Relaxed structures: Fm-3m LiCl(100) on C2/c GdNbO4(110)

7 cells of LiCl(100) on 3 of GdNbO4(110), with [001] along [001]; the film is strained by +3.9% and −0.5% in the plane and −0.9% along its normal. The learned potential PET-MAD placed the film on the substrate, for up to three pairs of terminations. DFT then relaxed up to 6 Å on each side of the interface, with the rest of the substrate held and the rest of the film rigid, and the same atoms of each slab alone.

The interface (56 Cl, 24 Gd, 56 Li, 24 Nb and 96 O atoms), relaxed in r2SCAN+rVV10:
256
Lattice="5.095 0 0 -1.9509 18.3415 0 0 0 51.2" pbc="T T F"
O 1.645 6.082 6.599
O -0.704 12.196 6.599
O 2.043 18.31 6.599
Gd 0.195 4.344 7.066
Gd 2.942 10.458 7.066
Gd 0.593 16.571 7.066
O 1.021 2.259 7.176
O 3.767 8.373 7.176
O 1.419 14.487 7.176
O 3.651 2.837 7.51
O 1.302 8.951 7.51
O -1.046 15.065 7.51
Nb 4.958 0.909 7.846
Nb 2.61 7.023 7.846
Nb 0.261 13.137 7.846
O 3.957 5.699 8.176
O 1.608 11.812 8.176
O -0.74 17.926 8.176
O 1.31 4.39 8.851
O -1.039 10.504 8.851
O 1.708 16.618 8.851
Nb 2.514 2.932 9.021
Nb 0.165 9.046 9.021
Nb 2.912 15.16 9.021
O 3.851 1.056 9.436
O 1.502 7.17 9.436
O -0.847 13.284 9.436
O 1.349 1.692 9.893
O 4.095 7.806 9.893
O 1.746 13.92 9.893
O 3.699 3.663 10.246
O 1.35 9.777 10.246
O -0.998 15.891 10.246
Gd -0.094 5.662 10.293
Gd 2.653 11.775 10.293
Gd 0.304 17.889 10.293
Gd 4.831 2.081 11.495
O 1.038 4.053 11.53
Gd 2.482 8.195 11.495
O 3.785 10.166 11.53
Gd 0.133 14.309 11.495
O 1.436 16.28 11.53
O 3.419 6.012 11.927
O 1.07 12.125 11.927
O -1.278 18.239 11.927
O 3.22 0.532 12.233
O 0.871 6.646 12.233
O 3.618 12.76 12.233
Nb 2.268 4.708 12.741
Nb -0.08 10.822 12.741
Nb 2.666 16.936 12.741
O 3.462 3.314 13.002
O 1.113 9.428 13.002
O -1.236 15.542 13.002
O 0.876 2.101 13.499
O 3.622 8.215 13.499
O 1.273 14.329 13.499
Nb 2.069 0.708 13.76
Nb -0.279 6.822 13.76
Nb 2.467 12.935 13.76
O 1.117 4.883 14.268
O 3.864 10.997 14.268
O 1.515 17.111 14.268
O 3.665 5.518 14.574
O 1.316 11.632 14.574
O -1.032 17.745 14.574
O 3.263 1.371 15.013
Gd 4.617 3.333 15.026
O 0.914 7.485 15.013
Gd 2.268 9.447 15.026
O -1.434 13.599 15.013
Gd -0.08 15.56 15.026
O 0.677 1.738 16.272
Gd 2.069 5.891 16.259
O 3.423 7.852 16.272
Gd -0.279 12.005 16.259
O 1.075 13.966 16.272
Gd 2.467 18.118 16.259
O 3.021 3.706 16.71
O 0.672 9.82 16.71
O -1.676 15.933 16.71
O 0.474 4.34 17.016
O 3.22 10.454 17.016
O 0.871 16.568 17.016
Nb 1.87 2.402 17.524
Nb -0.478 8.516 17.524
Nb 2.268 14.63 17.524
O 3.064 1.009 17.785
O 0.715 7.122 17.785
O 3.462 13.236 17.785
O 3.224 5.909 18.282
O 0.876 12.023 18.282
O -1.473 18.137 18.282
Nb 4.418 4.516 18.543
Nb 2.069 10.63 18.543
Nb -0.279 16.743 18.543
O 0.72 2.577 19.051
O 3.466 8.691 19.051
O 1.117 14.805 19.051
O 3.267 3.212 19.357
O 0.918 9.326 19.357
O -1.43 15.44 19.357
Gd 4.216 1.029 19.82
O 0.517 5.171 19.795
Gd 1.873 7.133 19.795
O 3.252 11.3 19.801
Gd -0.481 13.264 19.794
O 0.914 17.396 19.806
Gd -0.684 9.696 21.021
O 0.664 11.643 21.003
Gd 1.676 3.579 21.056
O 3.007 5.534 21.074
Gd 2.085 15.801 21.055
O -1.683 17.766 21.103
O 0.258 7.533 21.431
O 2.985 13.627 21.436
O 2.581 1.401 21.452
O 2.823 8.147 21.764
O 0.432 14.317 21.788
O 0.058 2.053 21.857
Nb 1.877 12.301 22.236
Nb 1.48 0.121 22.326
Nb 4.204 6.261 22.298
O 3.023 10.869 22.54
O 0.276 4.822 22.551
O 0.716 17.027 22.602
O 2.778 3.568 23.17
O 0.357 9.701 23.15
O 3.202 15.751 23.194
Nb 1.65 8.317 23.284
Nb 4.07 2.238 23.433
Nb -0.616 14.368 23.386
O 0.652 12.513 23.67
O 3 6.447 23.795
O 0.35 0.291 23.851
O 0.439 7.041 24.018
O 2.909 0.887 24.127
O 3.276 13.021 24.072
Gd 1.433 4.95 24.497
Gd -0.927 10.945 24.524
Gd 1.881 17.106 24.487
O 2.687 9.076 24.563
O 0.085 3.005 24.693
O 0.527 15.035 24.69
Li 1.739 13.485 25.012
Li 1.401 1.468 25.241
Li 4.003 7.464 25.212
Cl 1.083 11.779 26.516
Cl 3.041 15.085 26.512
Cl 2.528 3.48 26.559
Cl 0.103 5.89 26.722
Li -0.189 3.37 26.776
Li 0.37 14.953 26.752
Cl 4.001 9.312 26.949
Cl 0.627 17.268 26.961
Cl 0 1.032 27.055
Li 1.451 9.526 27.188
Li -1.674 17.196 27.476
Li 0.484 6.297 29.343
Cl 0.717 14.382 29.264
Li 0.302 1.361 29.513
Cl 0.343 3.823 29.462
Li 2.881 3.859 29.524
Cl 3.061 6.494 29.485
Cl 0.879 9.205 29.498
Li 0.742 11.815 29.5
Cl 3.303 11.811 29.5
Cl 2.825 1.283 29.617
Li 3.416 9.052 29.577
Li 3.276 14.264 29.572
Li 0.84 17.202 29.6
Cl -1.738 16.901 29.662
Cl 0.357 1.27 32.035
Li 2.904 1.27 32.035
Li 0.442 3.89 32.035
Cl 2.99 3.89 32.035
Cl 0.527 6.511 32.035
Li 3.075 6.511 32.035
Li 0.613 9.131 32.035
Cl 3.16 9.131 32.035
Cl 0.698 11.751 32.035
Li 3.245 11.751 32.035
Li 0.783 14.371 32.035
Cl 3.331 14.371 32.035
Li -1.679 16.991 32.035
Cl 0.868 16.991 32.035
Li 0.357 1.27 34.554
Cl 2.904 1.27 34.554
Cl 0.442 3.89 34.554
Li 2.99 3.89 34.554
Li 0.527 6.511 34.554
Cl 3.075 6.511 34.554
Cl 0.613 9.131 34.554
Li 3.16 9.131 34.554
Li 0.698 11.751 34.554
Cl 3.245 11.751 34.554
Cl 0.783 14.371 34.554
Li 3.331 14.371 34.554
Cl -1.679 16.991 34.554
Li 0.868 16.991 34.554
Cl 0.357 1.27 37.072
Li 2.904 1.27 37.072
Li 0.442 3.89 37.072
Cl 2.99 3.89 37.072
Cl 0.527 6.511 37.072
Li 3.075 6.511 37.072
Li 0.613 9.131 37.072
Cl 3.16 9.131 37.072
Cl 0.698 11.751 37.072
Li 3.245 11.751 37.072
Li 0.783 14.371 37.072
Cl 3.331 14.371 37.072
Li -1.679 16.991 37.072
Cl 0.868 16.991 37.072
Li 0.357 1.27 39.591
Cl 2.904 1.27 39.591
Cl 0.442 3.89 39.591
Li 2.99 3.89 39.591
Li 0.527 6.511 39.591
Cl 3.075 6.511 39.591
Cl 0.613 9.131 39.591
Li 3.16 9.131 39.591
Li 0.698 11.751 39.591
Cl 3.245 11.751 39.591
Cl 0.783 14.371 39.591
Li 3.331 14.371 39.591
Cl -1.679 16.991 39.591
Li 0.868 16.991 39.591
Cl 0.356 1.267 42.083
Li 2.914 1.279 42.147
Li 0.451 3.899 42.147
Cl 2.989 3.888 42.083
Cl 0.526 6.508 42.083
Li 3.084 6.519 42.147
Li 0.622 9.139 42.147
Cl 3.159 9.128 42.083
Cl 0.697 11.748 42.083
Li 3.255 11.76 42.147
Li 0.792 14.38 42.147
Cl 3.329 14.368 42.083
Li -1.67 17 42.147
Cl 0.867 16.989 42.083
Li 0.359 1.275 44.493
Li 2.992 3.895 44.493
Li 0.53 6.516 44.493
Li 3.163 9.136 44.493
Li 0.7 11.756 44.493
Li 3.333 14.376 44.493
Li 0.871 16.997 44.493
Cl 2.906 1.269 44.666
Cl 0.444 3.889 44.666
Cl 3.077 6.509 44.666
Cl 0.615 9.129 44.666
Cl 3.247 11.75 44.666
Cl 0.785 14.37 44.666
Cl -1.677 16.99 44.666

The strained slab of Fm-3m LiCl(100) alone (56 Cl and 56 Li atoms), relaxed in r2SCAN+rVV10:
112
Lattice="5.095 0 0 -1.9509 18.3415 0 0 0 30.72" pbc="T T F"
Cl 0.365 1.284 6.514
Cl 2.997 3.899 6.516
Cl 0.535 6.518 6.51
Cl 3.168 9.147 6.504
Cl 0.707 11.769 6.507
Cl 3.336 14.383 6.51
Cl 0.875 17.006 6.512
Li 2.914 1.323 6.691
Li 0.458 3.946 6.696
Li 3.088 6.559 6.691
Li 0.62 9.191 6.688
Li 3.258 11.803 6.691
Li 0.796 14.421 6.685
Li -1.675 17.045 6.693
Li 0.363 1.299 9.021
Li 2.997 3.916 9.026
Li 0.54 6.544 9.022
Li 3.165 9.157 9.008
Li 0.708 11.794 9.018
Li 3.34 14.394 9.022
Li 0.875 17.022 9.022
Cl 2.913 1.282 9.096
Cl 0.45 3.907 9.098
Cl 3.085 6.529 9.09
Cl 0.622 9.147 9.088
Cl 3.253 11.766 9.09
Cl 0.79 14.38 9.092
Cl -1.67 17.005 9.093
Cl 0.366 1.288 11.584
Li 2.914 1.288 11.584
Li 0.451 3.909 11.584
Cl 2.999 3.909 11.584
Cl 0.537 6.529 11.584
Li 3.084 6.529 11.584
Li 0.622 9.149 11.584
Cl 3.169 9.149 11.584
Cl 0.707 11.769 11.584
Li 3.254 11.769 11.584
Li 0.792 14.389 11.584
Cl 3.34 14.389 11.584
Li -1.67 17.01 11.584
Cl 0.877 17.01 11.584
Li 0.366 1.288 14.103
Cl 2.914 1.288 14.103
Cl 0.451 3.909 14.103
Li 2.999 3.909 14.103
Li 0.537 6.529 14.103
Cl 3.084 6.529 14.103
Cl 0.622 9.149 14.103
Li 3.169 9.149 14.103
Li 0.707 11.769 14.103
Cl 3.254 11.769 14.103
Cl 0.792 14.389 14.103
Li 3.34 14.389 14.103
Cl -1.67 17.01 14.103
Li 0.877 17.01 14.103
Cl 0.366 1.288 16.622
Li 2.914 1.288 16.622
Li 0.451 3.909 16.622
Cl 2.999 3.909 16.622
Cl 0.537 6.529 16.622
Li 3.084 6.529 16.622
Li 0.622 9.149 16.622
Cl 3.169 9.149 16.622
Cl 0.707 11.769 16.622
Li 3.254 11.769 16.622
Li 0.792 14.389 16.622
Cl 3.34 14.389 16.622
Li -1.67 17.01 16.622
Cl 0.877 17.01 16.622
Li 0.366 1.288 19.141
Cl 2.914 1.288 19.141
Cl 0.451 3.909 19.141
Li 2.999 3.909 19.141
Li 0.537 6.529 19.141
Cl 3.084 6.529 19.141
Cl 0.622 9.149 19.141
Li 3.169 9.149 19.141
Li 0.707 11.769 19.141
Cl 3.254 11.769 19.141
Cl 0.792 14.389 19.141
Li 3.34 14.389 19.141
Cl -1.67 17.01 19.141
Li 0.877 17.01 19.141
Cl 0.365 1.286 21.632
Cl 2.998 3.906 21.632
Cl 0.535 6.526 21.632
Cl 3.168 9.146 21.632
Cl 0.706 11.767 21.632
Cl 3.338 14.387 21.632
Cl 0.876 17.007 21.632
Li 2.923 1.297 21.696
Li 0.461 3.917 21.696
Li 3.093 6.538 21.696
Li 0.631 9.158 21.696
Li 3.264 11.778 21.696
Li 0.801 14.398 21.696
Li -1.661 17.019 21.696
Li 0.368 1.294 24.043
Li 3.001 3.914 24.043
Li 0.539 6.534 24.043
Li 3.172 9.154 24.043
Li 0.709 11.774 24.043
Li 3.342 14.395 24.043
Li 0.88 17.015 24.043
Cl 2.915 1.287 24.216
Cl 0.453 3.907 24.216
Cl 3.086 6.528 24.216
Cl 0.624 9.148 24.216
Cl 3.256 11.768 24.216
Cl 0.794 14.388 24.216
Cl -1.668 17.008 24.216
